Relaxed point defects in OsMg8Tl3F27N6H24 (R-3)

Each is one defect in a periodic cell, named by the atoms that it adds and removes. Nearby atoms may have rearranged, and its site needn't be the most stable one. Unless it was free, the lattice is the bulk crystal's, which may come from another functional.

F in place of one N atom (F28H24Mg8N5OsTl3, charge +2), loosely relaxed in r2SCAN:
69
Lattice="-5.01 2.8925 7.0075 -5.01 -2.8925 -7.0075 0 -5.7851 7.0075" pbc="T T T"
Os -5.011 -2.896 -6.915
Tl -5.04 -2.93 -3.637
H -2.603 -2.511 -1.385
H -6.564 -1.027 -1.418
H -5.857 -5.216 -1.35
F -6.684 -2.854 -1.281
F -4.231 -4.333 -1.19
F -4.168 -1.506 -1.218
Mg -5.143 -2.898 -0.113
H -3.772 -6.369 0.098
H -8.555 -2.375 0.31
H -2.783 -0.121 0.356
H -7.491 -3.456 1.046
H -4.287 -0.479 1.033
F -5.948 -7.102 1.147
F -5.965 -4.287 1.142
H -3.272 -4.327 1.067
F -3.302 -3.335 1.118
F -0.917 -1.637 1.08
F -5.747 -1.391 1.147
F -8.176 -0.001 1.148
F -3.326 -5.764 1.198
N -8.356 -2.913 1.166
N -3.378 -0.02 1.188
H -8.225 -2.28 1.958
H -2.924 -0.466 1.995
H -4.187 -5.842 2.333
Mg -6.876 -5.732 2.256
Mg -6.675 -0.043 2.43
Mg -1.52 -2.991 2.45
F -4.765 -5.784 3.151
F -2.493 -1.48 3.386
F -7.493 -7.188 3.482
Tl -5.008 -2.833 3.521
F -7.502 -1.454 3.46
F -5.006 0.058 3.501
F -7.502 -4.36 3.606
F -2.462 -4.352 3.596
F -9.948 -2.931 3.593
Mg -8.282 -2.769 4.646
Mg -3.298 -0.002 4.603
Mg -3.279 -5.824 4.738
H -7.113 -5.329 5.032
H -1.901 -3.479 5.034
H -6.059 0.185 5.021
N -6.664 -5.817 5.817
F -4.301 -4.409 5.828
N -1.694 -2.874 5.837
F -6.67 -2.785 5.838
F -4.091 -1.45 5.767
N -6.683 -0.008 5.809
H -6.747 -1.025 5.933
F -4.091 1.331 5.934
F -1.797 -5.815 5.987
H -5.742 -5.385 5.975
H -2.493 -2.243 5.971
F -9.029 -4.019 6.267
H -7.244 -5.755 6.664
H -1.545 -3.448 6.676
H -6.3 0.423 6.661
Mg -4.974 -2.776 6.906
F -6.187 -4.079 8.204
F -3.483 -2.973 8.177
F -5.783 -1.467 8.222
H -7.02 -3.548 8.299
H -3.498 -4.803 8.376
H -4.138 -0.647 8.352
F -7.491 -4.324 10.519
Tl -4.983 -2.896 10.793

F in place of one N atom (F28H24Mg8N5OsTl3, charge +1, atomic moments summing to 0.9 μB), loosely relaxed in r2SCAN:
69
Lattice="-5.01 2.8925 7.0075 -5.01 -2.8925 -7.0075 0 -5.7851 7.0075" pbc="T T T"
Tl -5.108 -3.001 -3.935
H -5.838 -5.191 -1.453
H -6.576 -1.015 -1.474
H -2.645 -2.552 -1.389
F -4.22 -4.225 -1.264
F -6.703 -2.84 -1.28
F -4.216 -1.482 -1.205
Mg -5.156 -2.881 -0.142
Os -9.999 -0.013 -0.012
H -3.632 -6.243 0.065
H -8.648 -2.408 0.311
H -2.772 -0.132 0.396
H -7.547 -3.472 1.023
H -4.29 -0.491 1.046
F -8.12 0.051 1.037
F -5.892 -7.024 1.051
H -3.352 -4.358 1.133
F -5.988 -4.265 1.116
F -3.4 -3.354 1.143
F -5.752 -1.377 1.135
N -8.409 -2.933 1.169
F -1.184 -1.849 1.215
N -3.374 -0.057 1.229
F -3.302 -5.715 1.308
H -8.244 -2.283 1.941
H -2.932 -0.563 2.005
Mg -6.86 -5.73 2.23
H -4.181 -5.849 2.347
Mg -6.671 -0.013 2.4
Mg -1.561 -3.121 2.525
F -4.799 -5.805 3.156
F -7.509 -1.431 3.391
F -7.478 -7.204 3.452
Tl -5.011 -2.823 3.514
F -2.536 -1.544 3.473
F -5.012 0.027 3.506
F -7.47 -4.328 3.569
F -9.941 -2.962 3.607
F -2.5 -4.411 3.653
Mg -8.253 -2.689 4.622
Mg -3.294 -0.036 4.602
Mg -3.32 -5.875 4.747
H -7.088 -5.294 4.984
H -1.897 -3.505 5.075
H -6.06 0.298 5.113
N -6.667 -5.805 5.769
F -4.309 -4.424 5.838
N -1.643 -2.858 5.826
F -6.55 -2.694 5.752
F -4.05 -1.478 5.79
H -6.689 -0.992 5.941
N -6.708 0.031 5.855
F -4.115 1.21 5.938
F -1.884 -5.872 6.025
H -5.741 -5.394 5.953
H -2.445 -2.24 5.99
F -8.765 -3.764 6.184
H -7.27 -5.732 6.604
H -1.409 -3.396 6.674
H -6.423 0.461 6.761
Mg -4.939 -2.789 6.916
F -3.437 -2.986 8.143
F -6.152 -4.086 8.201
F -5.806 -1.566 8.253
H -6.926 -3.503 8.382
H -4.179 -0.665 8.403
H -3.481 -4.85 8.472
F -7.509 -4.338 10.506
Tl -4.916 -2.848 11.033

F in place of one Mg atom (F28H24Mg7N6OsTl3, charge -3), loosely relaxed in r2SCAN:
69
Lattice="-5.01 2.8925 7.0075 -5.01 -2.8925 -7.0075 0 -5.7851 7.0075" pbc="T T T"
Tl -5.203 -2.497 -3.76
F -5.145 -5.54 -3.413
H -2.585 -2.475 -1.306
H -6.766 -1.052 -1.328
F -6.658 -2.934 -1.179
F -4.056 -1.428 -1.167
H -6.224 -4.875 -1.142
F -4.218 -4.143 -1.118
H -6.256 -6.291 -0.223
Mg -4.977 -2.734 -0.011
Os -9.89 -0.075 -0.038
H -3.809 -6.213 0.413
H -8.426 -2.443 0.371
H -2.596 -0.24 0.537
F -5.766 -7.201 0.966
H -3.245 -4.732 0.962
F -5.817 -4.066 1.045
F -0.806 -1.645 1.113
F -5.699 -1.299 1.146
H -4.186 -0.363 1.072
F -8.127 -0.028 1.087
N -3.359 -5.724 1.193
H -7.398 -3.55 1.163
N -8.282 -3.002 1.222
F -3.269 -2.928 1.154
N -3.301 0.143 1.167
H -8.231 -2.394 2.044
H -3.938 -5.791 2.06
H -2.99 0.144 2.159
Mg -1.685 -2.956 2.424
Mg -6.642 0.033 2.358
F -6.789 -5.805 2.964
Tl -5.336 -3.334 3.393
F -4.494 -5.792 3.494
F -7.645 -1.257 3.486
F -7.813 -3.811 3.609
F -2.667 -1.739 3.588
F -5.113 -0.16 3.606
F -2.71 0.807 3.551
F -7.322 1.46 3.555
F -2.254 -4.369 3.68
H -6.726 -5.813 4.113
Mg -3.112 -5.794 4.727
Mg -8.545 -2.568 4.733
Mg -3.439 -0.382 4.758
H -6.093 0.158 5.002
H -1.78 -3.388 5.149
N -6.692 -5.86 5.392
H -5.81 -5.479 5.736
H -7.459 -5.352 5.83
F -4.265 -4.421 5.828
N -6.669 0.004 5.841
F -9.162 -4.142 5.922
F -6.841 -2.72 5.916
F -4.312 -1.6 5.909
F -4.055 1.121 5.941
F -1.691 -5.862 5.965
N -1.714 -2.857 6.026
H -6.756 -1.009 5.981
H -2.651 -2.645 6.38
H -6.236 0.43 6.67
Mg -5.202 -2.963 6.969
H -3.423 -4.633 7.956
F -3.601 -2.986 7.988
F -5.946 -4.305 8.181
F -5.841 -1.458 8.255
H -4.068 -0.745 8.333
H -7.457 -3.265 8.375
Tl -4.367 -2.924 10.455

F in place of one Os atom (F28H24Mg8N6Tl3, charge -1), loosely relaxed in r2SCAN:
69
Lattice="-5.01 2.8925 7.0075 -5.01 -2.8925 -7.0075 0 -5.7851 7.0075" pbc="T T T"
Tl -5.002 -2.864 -4.814
F -5.009 -5.77 -3.513
H -5.842 -5.235 -1.395
H -2.563 -2.444 -1.384
H -6.614 -0.997 -1.391
F -4.213 -4.268 -1.236
F -6.585 -2.894 -1.248
F -4.213 -1.52 -1.243
Mg -5.006 -2.892 -0.055
F -5.009 -8.668 -0.002
H -3.699 -6.326 0.252
H -8.639 -2.327 0.274
H -2.688 -0.035 0.256
H -3.261 -4.832 0.914
H -7.552 -3.437 0.941
H -4.197 -0.41 0.92
N -3.358 -5.841 1.1
N -8.384 -2.858 1.125
N -3.278 0.016 1.104
F -6.002 -4.202 1.164
F -3.374 -3.099 1.166
F -5.638 -1.373 1.169
F -6.066 -6.877 1.267
F -1.032 -1.788 1.275
F -7.94 -0.01 1.269
H -4.036 -5.941 1.861
H -8.14 -2.214 1.882
H -2.846 -0.518 1.864
Mg -6.878 -5.625 2.419
Mg -1.698 -3.137 2.419
Mg -6.447 0.092 2.419
F -5.104 -5.769 3.41
F -2.471 -1.532 3.413
F -7.449 -1.367 3.421
F -2.512 -7.234 3.491
Tl -5.01 -2.895 3.501
F -2.567 -4.413 3.577
F -7.542 -4.238 3.577
F -4.917 -0.01 3.593
Mg -3.568 -5.879 4.574
Mg -8.317 -2.645 4.576
Mg -3.142 -0.155 4.587
H -7.163 -5.262 5.13
H -1.865 -3.582 5.121
H -5.987 0.152 5.131
F -2.068 -5.79 5.719
F -8.982 -3.994 5.712
F -4.371 -4.414 5.83
F -6.64 -2.687 5.831
F -4.009 -1.591 5.828
F -3.961 1.076 5.759
N -6.731 -5.798 5.888
N -1.625 -2.938 5.88
N -6.664 0.053 5.893
H -5.812 -5.37 6.072
H -2.457 -2.36 6.062
H -6.759 -0.956 6.079
H -7.32 -5.75 6.737
H -1.374 -3.473 6.73
H -6.321 0.539 6.74
Mg -5.01 -2.893 7.05
F -5.802 -4.266 8.24
F -3.427 -2.89 8.24
F -5.803 -1.518 8.236
H -3.393 -4.784 8.381
H -7.46 -3.344 8.378
H -4.165 -0.561 8.406
F -2.522 -4.323 10.516
Tl -4.989 -2.925 11.833

F in place of one Os atom (F28H24Mg8N6Tl3, charge -3), loosely relaxed in r2SCAN:
69
Lattice="-5.01 2.8925 7.0075 -5.01 -2.8925 -7.0075 0 -5.7851 7.0075" pbc="T T T"
Tl -5.006 -2.891 -4.591
H -5.923 -5.494 -1.705
H -2.302 -2.383 -1.699
H -6.792 -0.808 -1.695
F -4.159 -4.237 -1.261
F -6.594 -2.954 -1.262
F -4.269 -1.487 -1.263
H -6.254 -6.118 -0.15
Mg -5.007 -2.894 -0.102
H -1.588 -2.359 -0.149
H -7.176 -0.196 -0.149
H -3.333 -4.877 1.035
H -7.56 -3.353 1.042
H -4.124 -0.461 1.038
N -3.431 -5.901 1.091
F -6.026 -4.131 1.149
F -3.426 -3.159 1.149
N -8.399 -2.758 1.096
F -5.566 -1.389 1.148
N -3.194 -0.021 1.097
F -5.998 -6.71 1.279
F -1.209 -1.837 1.279
F -7.818 -0.13 1.278
H -4.367 -6.122 1.461
H -8.124 -1.835 1.464
H -2.526 -0.717 1.463
Mg -6.899 -5.592 2.452
Mg -1.728 -3.181 2.452
Mg -6.397 0.094 2.454
F -7.513 -7.23 3.502
F -5.219 -5.68 3.522
F -2.702 -4.469 3.474
F -7.525 -4.098 3.47
Tl -5.003 -2.89 3.501
F -2.489 -1.685 3.525
F -7.311 -1.318 3.524
F -4.796 -0.104 3.477
F -7.512 1.444 3.501
Mg -3.617 -5.881 4.544
Mg -8.29 -2.603 4.545
Mg -3.117 -0.196 4.546
H -7.487 -5.062 5.543
H -5.642 0.335 5.547
H -1.893 -3.962 5.551
F -2.196 -5.658 5.72
F -8.805 -3.947 5.717
F -4.016 0.926 5.722
F -6.588 -2.627 5.848
F -3.986 -1.656 5.848
N -6.821 -5.761 5.902
F -4.446 -4.397 5.851
N -1.616 -3.033 5.902
N -6.584 0.114 5.903
H -5.888 -5.328 5.956
H -2.455 -2.438 5.957
H -6.681 -0.91 5.958
F -10.016 -5.783 7.002
H -8.439 -3.429 7.143
Mg -5.007 -2.89 7.098
H -3.751 0.338 7.146
H -2.834 -5.587 7.151
F -5.749 -4.295 8.261
F -3.422 -2.831 8.26
F -5.852 -1.546 8.26
H -3.231 -4.975 8.694
H -7.704 -3.401 8.684
H -4.101 -0.305 8.685
F -5.009 0 10.508
Tl -5.006 -2.894 11.586

F in place of one Os atom (F28H24Mg8N6Tl3, charge -2, atomic moments summing to 0.8 μB), loosely relaxed in r2SCAN:
69
Lattice="-5.01 2.8925 7.0075 -5.01 -2.8925 -7.0075 0 -5.7851 7.0075" pbc="T T T"
Tl -5.01 -2.881 -4.738
H -5.835 -5.254 -1.417
H -2.548 -2.425 -1.411
H -6.639 -0.994 -1.416
F -4.199 -4.247 -1.251
F -6.581 -2.916 -1.252
F -4.24 -1.517 -1.255
Mg -5.006 -2.892 -0.062
H -3.678 -6.35 0.24
H -8.668 -2.327 0.249
H -2.679 -0.009 0.241
H -3.274 -4.857 0.938
H -4.171 -0.412 0.942
H -7.568 -3.411 0.953
N -3.365 -5.868 1.11
N -8.404 -2.834 1.121
N -3.252 0.02 1.112
F -6.062 -6.822 1.22
F -6.014 -4.169 1.165
F -3.396 -3.127 1.164
F -1.079 -1.83 1.226
F -5.605 -1.379 1.165
F -7.888 -0.028 1.226
H -4.063 -5.987 1.848
H -8.166 -2.164 1.856
H -2.795 -0.521 1.85
Mg -6.876 -5.634 2.417
Mg -1.697 -3.137 2.417
Mg -6.448 0.096 2.419
F -5.116 -5.732 3.428
F -2.493 -1.566 3.432
F -7.41 -1.377 3.434
Tl -5.006 -2.892 3.498
F -2.6 -4.408 3.562
F -7.523 -4.218 3.563
F -4.9 -0.048 3.57
Mg -3.565 -5.881 4.575
Mg -8.317 -2.646 4.575
Mg -3.14 -0.151 4.581
H -7.216 -5.261 5.149
H -1.847 -3.62 5.141
H -5.96 0.196 5.145
F -2.123 -5.763 5.766
F -4.403 -4.407 5.832
F -8.933 -3.957 5.765
F -6.618 -2.662 5.831
F -4 -1.617 5.831
F -3.961 1.034 5.78
N -6.758 -5.804 5.885
N -1.61 -2.954 5.879
N -6.654 0.079 5.886
H -2.445 -2.376 6.047
H -5.839 -5.372 6.054
H -6.745 -0.931 6.06
H -7.329 -5.779 6.757
H -1.35 -3.463 6.752
H -6.339 0.561 6.755
F -10.017 -5.781 7.001
Mg -5.008 -2.893 7.059
F -5.773 -4.269 8.249
F -5.818 -1.542 8.247
F -3.436 -2.867 8.25
H -3.37 -4.788 8.409
H -7.472 -3.364 8.41
H -4.177 -0.534 8.423
F -7.508 -4.337 10.505
F -2.508 -4.334 10.51
F -5.008 -0.004 10.507
Tl -5.004 -2.905 11.766

F in place of one H atom (F28H23Mg8N6OsTl3, charge -2), loosely relaxed in r2SCAN:
69
Lattice="-5.01 2.8925 7.0075 -5.01 -2.8925 -7.0075 0 -5.7851 7.0075" pbc="T T T"
Tl -5.07 -3.047 -3.588
F -2.513 -1.486 -3.27
H -5.913 -5.208 -1.369
F -4.41 -4.423 -1.376
H -6.415 -1.049 -1.237
F -6.585 -2.832 -1.136
F -4.156 -1.526 -1.111
Os -0.131 -0.098 -0.056
Mg -4.651 -3.089 0.071
H -2.983 -0.102 0.345
H -8.412 -2.376 0.401
F -2.87 -4.001 0.534
F -6.05 -7.211 1.087
H -7.405 -3.534 1.051
F -8.429 -0.366 1.077
H -2.704 -5.63 1.219
F -5.821 -4.324 1.184
N -8.233 -2.954 1.224
F -1.017 -1.578 1.177
H -4.391 -0.28 1.248
N -3.439 0.117 1.232
F -5.994 -1.07 1.319
N -3.183 -6.513 1.359
F -3.741 -2.277 1.634
H -3.958 -6.29 1.977
H -8.039 -2.33 2.016
H -2.922 -0.332 1.986
Mg -6.949 0.454 2.108
Mg -1.911 -3.055 2.151
Mg -6.677 -5.769 2.345
F -7.476 -7.199 3.528
F -5.079 -5.824 3.516
F -2.594 -4.36 3.509
Tl -5.204 -2.677 3.511
F -7.658 -1.468 3.52
F -7.544 -4.405 3.556
F -2.383 -1.42 3.587
F -4.856 0.03 3.632
Mg -3.498 -5.794 4.679
Mg -8.382 -2.91 4.68
Mg -3.204 -0.004 4.684
H -7.062 -5.461 5.015
H -1.883 -3.489 4.951
H -7.17 0.359 5.018
H -5.769 -0.467 5.264
N -6.53 0.013 5.738
F -9.211 -4.351 5.786
F -4.3 -4.362 5.845
N -1.724 -2.916 5.786
N -6.666 -5.841 5.88
F -1.939 -5.664 5.873
F -6.714 -2.928 5.852
H -2.557 -2.339 5.939
F -4.068 -1.472 5.867
F -4.025 1.322 5.909
H -5.832 -5.293 6.121
H -6.127 0.84 6.208
H -7.022 -0.594 6.439
H -7.364 -5.799 6.627
H -1.563 -3.516 6.601
Mg -5.028 -2.847 6.985
H -8.623 -3.793 7.463
F -5.642 -4.208 8.214
F -3.282 -2.881 8.174
F -5.564 -1.45 8.271
H -3.467 -4.655 8.358
H -4.052 -0.642 8.421
F -5.044 -0.09 10.491
Tl -5.038 -2.908 10.596

F in place of one Tl atom (F28H24Mg8N6OsTl2, charge -2), loosely relaxed in r2SCAN:
69
Lattice="-5.01 2.8925 7.0075 -5.01 -2.8925 -7.0075 0 -5.7851 7.0075" pbc="T T T"
F -4.338 -4.017 -3.893
H -2.599 -2.595 -1.477
H -6.562 -0.895 -1.523
H -5.902 -5.135 -1.34
F -6.661 -2.819 -1.175
F -4.154 -1.492 -1.189
F -4.263 -4.338 -1.128
Mg -5.037 -2.869 -0.049
H -3.647 -6.199 0.25
H -2.784 -0.104 0.331
H -8.528 -2.313 0.352
F -0.97 -1.59 1.002
F -8.159 0.084 1
F -5.938 -7.096 1.076
H -3.292 -4.772 1.079
F -5.736 -1.359 1.135
H -4.243 -0.453 1.097
N -3.334 -5.796 1.152
F -5.959 -4.239 1.193
F -3.348 -2.994 1.158
N -3.324 -0.001 1.2
N -8.489 -2.713 1.296
H -7.545 -3.063 1.477
H -3.983 -6.051 1.903
H -8.815 -1.969 2.013
H -2.819 -0.442 1.975
Mg -1.669 -2.933 2.346
Mg -6.721 -5.745 2.357
Mg -6.675 0.013 2.364
F -5.034 -5.788 3.431
F -2.483 -1.465 3.438
F -7.503 -7.193 3.497
F -2.562 -4.404 3.54
F -7.566 -4.276 3.518
Tl -4.982 -2.909 3.54
F -4.912 0.018 3.546
F -7.481 1.437 3.498
F -0.209 -3.311 3.587
F -7.046 -1.5 3.553
Mg -8.59 -2.491 4.352
Mg -3.434 -5.892 4.611
Mg -3.192 -0.026 4.625
H -7.123 -5.156 5.022
H -1.834 -3.47 5.023
H -6.029 0.089 5.015
N -6.667 -5.701 5.766
N -1.691 -2.865 5.837
N -6.685 -0.066 5.788
F -1.872 -5.802 5.893
H -5.741 -5.29 5.94
F -4.243 -4.409 5.873
F -9.095 -4.141 5.903
F -6.602 -2.789 5.907
F -4.053 -1.488 5.86
H -6.736 -1.086 5.946
F -4.051 1.303 5.885
H -2.539 -2.306 5.999
H -7.236 -5.651 6.625
H -6.362 0.42 6.637
H -1.479 -3.438 6.666
Mg -5.002 -2.892 7.044
F -5.841 -4.296 8.235
F -3.372 -2.928 8.214
F -5.8 -1.454 8.195
H -4.136 -0.605 8.333
H -3.446 -4.788 8.401
H -7.416 -3.279 8.373
Tl -4.998 -2.94 10.742
Os -5.008 -2.883 13.948

F in place of one Tl atom (F28H24Mg8N6OsTl2, charge -4), loosely relaxed in r2SCAN:
69
Lattice="-5.01 2.8925 7.0075 -5.01 -2.8925 -7.0075 0 -5.7851 7.0075" pbc="T T T"
F -4.464 -4.042 -3.915
H -6.669 -0.741 -1.77
H -2.584 -2.613 -1.597
F -6.585 -2.872 -1.241
F -4.193 -1.457 -1.248
F -4.145 -4.284 -1.132
H -5.834 -5.341 -0.975
Mg -5.023 -2.837 -0.089
H -5.751 -7.469 0.249
H -8.633 -2.425 0.294
F -0.953 -1.606 0.832
H -3.933 -0.27 0.859
F -8.209 0.015 0.907
N -3.574 -5.895 1.135
F -3.368 -2.94 1.107
F -5.722 -1.311 1.066
N -3.078 0.217 1.138
H -3.609 -4.877 1.191
F -5.952 -4.084 1.263
N -8.505 -2.733 1.28
H -7.525 -2.963 1.45
H -4.462 -6.354 1.533
H -8.874 -1.975 1.944
H -2.663 -0.246 1.954
F -5.705 -6.969 2.066
Mg -1.708 -2.955 2.268
Mg -6.674 0.027 2.272
Mg -6.791 -5.535 2.482
F -2.466 -1.415 3.29
F -2.588 -7.249 3.372
F -2.667 -4.408 3.392
F -7.643 -4.094 3.494
F -0.278 -3.356 3.506
F -7.129 -1.447 3.48
F -4.922 0.005 3.468
Tl -4.966 -2.8 3.55
F -7.65 -7.085 3.654
F -5.183 -5.357 3.74
Mg -8.716 -2.489 4.308
Mg -3.492 -5.822 4.566
Mg -3.131 -0.116 4.59
H -6.001 0.061 4.945
H -7.216 -4.948 5.257
H -1.73 -3.544 5.263
F -1.899 -5.975 5.663
F -8.973 -4.116 5.713
N -6.683 -0.085 5.696
N -6.701 -5.662 5.782
F -4.121 -1.547 5.801
F -6.561 -2.8 5.874
H -6.744 -1.104 5.868
F -3.966 0.977 5.884
H -5.752 -5.309 5.956
F -4.229 -4.41 5.965
H -2.44 -2.26 5.971
N -1.705 -2.943 6.077
H -6.373 0.414 6.547
H -7.21 -5.812 6.667
Mg -4.996 -2.892 7.053
H -8.501 -3.294 7.159
H -2.376 -5.57 7.384
F -5.865 -1.433 8.101
F -5.863 -4.327 8.168
F -3.445 -2.816 8.347
H -3.292 -4.586 8.36
H -4.051 -0.686 8.426
H -7.783 -3.336 8.677
Tl -5.048 -2.988 10.765
Os -5.012 -2.913 13.693

N in place of one F atom (F26H24Mg8N7OsTl3, charge -2), loosely relaxed in r2SCAN:
69
Lattice="-5.01 2.8925 7.0075 -5.01 -2.8925 -7.0075 0 -5.7851 7.0075" pbc="T T T"
Tl -5.051 -2.747 -3.808
H -5.99 -5.077 -1.483
H -2.587 -2.501 -1.376
H -6.572 -0.99 -1.353
F -4.135 -4.26 -1.222
F -6.62 -2.81 -1.209
F -4.151 -1.481 -1.201
Mg -4.984 -2.911 -0.029
H -6.204 -6.569 0.246
H -8.548 -2.361 0.305
H -2.721 -0.034 0.312
H -7.486 -3.458 1.035
H -4.236 -0.388 0.966
N -5.786 -7.079 1.067
F -0.892 -1.606 1.093
F -5.736 -1.375 1.14
F -8.162 -0.038 1.089
N -3.325 0.051 1.142
H -4.909 -6.54 1.189
N -3.287 -5.767 1.242
F -5.961 -4.177 1.229
N -8.344 -2.901 1.158
F -3.341 -2.865 1.174
H -3.34 -4.757 1.253
H -8.193 -2.268 1.949
H -2.893 -0.427 1.939
Mg -6.609 0.035 2.335
Mg -6.739 -5.756 2.363
Mg -1.678 -2.961 2.356
F -7.494 -1.457 3.417
F -2.505 -1.398 3.366
F -2.519 -4.367 3.521
Tl -4.997 -2.935 3.497
F -5.119 -5.734 3.608
F -7.542 -4.322 3.552
F -5.008 -0.026 3.554
F -7.474 1.399 3.556
F -2.575 1.456 3.556
Mg -3.414 -5.809 4.619
Mg -8.388 -2.801 4.66
Mg -3.265 -0.095 4.66
H -7.115 -5.309 5.038
H -6.051 0.099 5.043
H -1.837 -3.501 5.074
N -6.673 -5.77 5.837
F -9.056 -4.242 5.823
F -6.645 -2.806 5.781
N -1.698 -2.833 5.819
F -4.197 -1.481 5.838
N -6.685 -0.027 5.838
F -1.843 -5.845 5.875
F -4.275 -4.39 5.865
H -2.566 -2.326 5.929
F -4.069 1.2 5.86
H -5.749 -5.341 5.976
H -6.79 -1.034 6.009
H -7.257 -5.647 6.675
H -6.293 0.433 6.67
Os -10.008 -5.782 6.997
Mg -5.028 -2.896 7.046
H -8.121 -3.147 7.291
F -5.785 -4.341 8.214
F -5.749 -1.418 8.21
F -3.443 -2.897 8.292
H -3.441 -4.737 8.358
H -4.138 -0.617 8.355
H -7.481 -3.142 8.78
F -4.99 0.002 10.46
Tl -4.996 -2.887 10.758

N in place of one F atom (F26H24Mg8N7OsTl3, charge -1, atomic moments summing to 0.9 μB), loosely relaxed in r2SCAN:
69
Lattice="-5.01 2.8925 7.0075 -5.01 -2.8925 -7.0075 0 -5.7851 7.0075" pbc="T T T"
Tl -5.018 -2.81 -3.581
H -5.934 -5.143 -1.357
H -2.582 -2.469 -1.343
H -6.567 -0.993 -1.312
F -4.158 -4.291 -1.223
F -6.629 -2.793 -1.209
F -4.132 -1.491 -1.207
Os -5.009 -8.656 -0.01
Mg -4.982 -2.911 -0.006
H -6.247 -6.59 0.207
H -8.461 -2.336 0.301
H -2.778 -0.094 0.291
N -5.739 -7.125 1.005
H -4.267 -0.4 1.005
H -7.477 -3.472 1.057
F -0.839 -1.515 1.105
F -5.76 -1.377 1.142
F -8.223 0.002 1.116
N -3.346 0.034 1.136
H -4.853 -6.557 1.176
N -3.351 -5.772 1.195
F -5.953 -4.201 1.223
N -8.323 -2.889 1.152
F -3.324 -2.852 1.169
H -3.407 -4.764 1.28
H -2.74 -6.108 1.926
H -2.893 -0.417 1.938
H -8.186 -2.268 1.957
Mg -6.623 0.038 2.33
Mg -6.714 -5.753 2.363
Mg -1.689 -2.951 2.368
F -7.519 -1.444 3.422
F -2.494 -1.389 3.376
F -2.521 -4.352 3.528
Tl -5.002 -2.916 3.5
F -5.018 0.001 3.55
F -7.496 1.421 3.536
F -2.538 1.45 3.519
F -5.091 -5.761 3.574
F -7.542 -4.331 3.551
Mg -3.405 -5.785 4.628
Mg -8.388 -2.833 4.648
Mg -3.283 -0.066 4.646
H -7.118 -5.333 5.034
H -6.066 0.103 5.021
H -1.853 -3.478 5.09
N -6.657 -5.765 5.84
F -9.093 -4.383 5.759
F -6.675 -2.826 5.793
F -4.193 -1.449 5.835
N -6.687 -0.033 5.827
F -4.09 1.305 5.833
F -1.79 -5.85 5.856
H -5.729 -5.335 5.944
F -4.267 -4.384 5.853
N -1.696 -2.864 5.878
H -2.529 -2.301 5.995
H -6.819 -1.041 5.97
H -7.211 -5.604 6.687
H -6.262 0.376 6.662
Mg -5.019 -2.886 7.022
H -7.896 -3.069 7.324
F -5.805 -4.325 8.201
F -5.747 -1.385 8.192
H -3.445 -4.743 8.313
F -3.423 -2.914 8.279
H -4.144 -0.583 8.302
Tl -5.032 -2.889 10.521
F -4.998 0.011 10.464

N in place of one Mg atom (F27H24Mg7N7OsTl3, charge +1), loosely relaxed in r2SCAN:
69
Lattice="-5.01 2.8925 7.0075 -5.01 -2.8925 -7.0075 0 -5.7851 7.0075" pbc="T T T"
F -5.041 -5.5 -3.485
F -2.586 -1.525 -3.512
Tl -4.851 -3.012 -3.354
H -6.704 -0.92 -1.371
F -4.284 -4.182 -1.323
F -6.686 -2.807 -1.284
F -4.098 -1.486 -1.281
H -2.525 -2.438 -1.219
H -6.048 -5.019 -1.088
Mg -4.994 -2.72 -0.002
H -2.842 -0.254 0.291
H -4.025 -6.039 0.392
H -8.174 -2.515 0.366
F -5.835 -7.41 0.929
H -3.263 -4.672 0.956
F -5.765 -4.115 1.017
H -4.34 -0.31 1.008
F -3.265 -2.852 1.112
F -5.842 -1.273 1.097
N -3.375 0.029 1.112
N -3.464 -5.659 1.151
H -7.325 -3.694 1.205
N -8.185 -3.095 1.204
F -0.717 -1.496 1.159
F -8.383 -0.012 1.181
H -2.973 -0.415 1.942
H -4.019 -5.7 2.038
H -8.169 -2.491 2.027
Mg -1.693 -2.927 2.372
Mg -6.636 0.065 2.351
N -6.211 -7.122 3.29
F -4.653 -5.544 3.441
Tl -5.191 -3.128 3.357
F -2.467 -1.435 3.438
F -2.589 1.131 3.437
F -7.77 -1.281 3.464
F -2.287 -4.288 3.646
F -5.031 0.025 3.558
F -7.648 -4.182 3.652
Mg -3.219 -5.753 4.631
Mg -8.418 -2.814 4.708
Mg -3.405 -0.258 4.694
H -7.083 -5.237 4.849
H -6.073 0.188 5.004
H -1.754 -3.468 5.189
N -6.641 -5.682 5.678
H -5.647 -5.398 5.69
F -1.633 -5.934 5.813
F -4.219 -4.418 5.825
F -9.247 -4.292 5.846
N -6.639 -0.041 5.83
F -4.065 1.369 5.84
F -6.808 -2.761 5.869
F -4.211 -1.526 5.872
H -6.785 -1.062 5.857
N -1.778 -2.827 5.991
H -2.697 -2.365 6.007
H -7.066 -5.343 6.54
H -6.151 0.221 6.686
H -1.675 -3.312 6.886
Mg -5.128 -2.953 6.95
Os -4.951 2.809 6.942
F -6.075 -4.28 8.13
F -3.596 -3.084 8.11
H -3.373 -4.712 8.188
H -7.599 -3.297 8.236
F -5.795 -1.384 8.206
H -4.026 -0.775 8.221
Tl -4.813 -2.823 10.305
